Relaxed structures from a DFT study of gaseous Ge(OMe); name: methoxogermanium

They can include metastable forms and fragments. An ion may have rearranged or come apart. Learned potentials proposed many of the starting structures.

The neutral form of Ge(OMe) (1 C, 1 Ge, 3 H and 1 O atoms, doublet), relaxed in ωB97X-D3(BJ):
6
pbc="F F F"
Ge -0.801 -1.436 -1.644
C 0.188 0.287 0.381
O -0.466 0.123 -0.868
H -0.485 0.8 1.075
H 1.081 0.902 0.24
H 0.482 -0.675 0.817

The cation of Ge(OMe) (1 C, 1 Ge, 3 H and 1 O atoms, charge +1, singlet), relaxed in ωB97X-D3(BJ):
6
pbc="F F F"
Ge -0.993 -1.129 -2.012
C 0.235 0.267 0.476
O -0.339 -0.385 -0.683
H -0.565 0.802 0.983
H 1.004 0.951 0.122
H 0.658 -0.506 1.114

The anion of Ge(OMe) (1 C, 1 Ge, 3 H and 1 O atoms, charge -1, triplet), relaxed in ωB97X-D3(BJ):
6
pbc="F F F"
Ge -2.253 0.36 0.503
C 0.479 -0.053 -0.098
O -0.78 -0.641 -0.12
H 0.531 0.862 -0.714
H 0.795 0.232 0.922
H 1.228 -0.761 -0.492
